Relaxed crystal structures

Pd2Cd (Pnma), relaxed in r2SCAN:
{"group": "Pnma", "cell": {"a": 5.604, "b": 4.168, "c": 8.35}, "sites": [["Pd", "4c", 0.0936, 0.25, 0.2454], ["Pd", "4c", 0.1432, 0.25, 0.5781], ["Cd", "4c", 0.1495, 0.25, 0.9077]]}

Pd2In (Pnma), relaxed in PBEsol:
{"group": "Pnma", "cell": {"a": 5.617, "b": 4.187, "c": 8.245}, "sites": [["Pd", "4c", 0.0721, 0.25, 0.2321], ["Pd", "4c", 0.1547, 0.25, 0.573], ["In", "4c", 0.1735, 0.25, 0.9008]]}
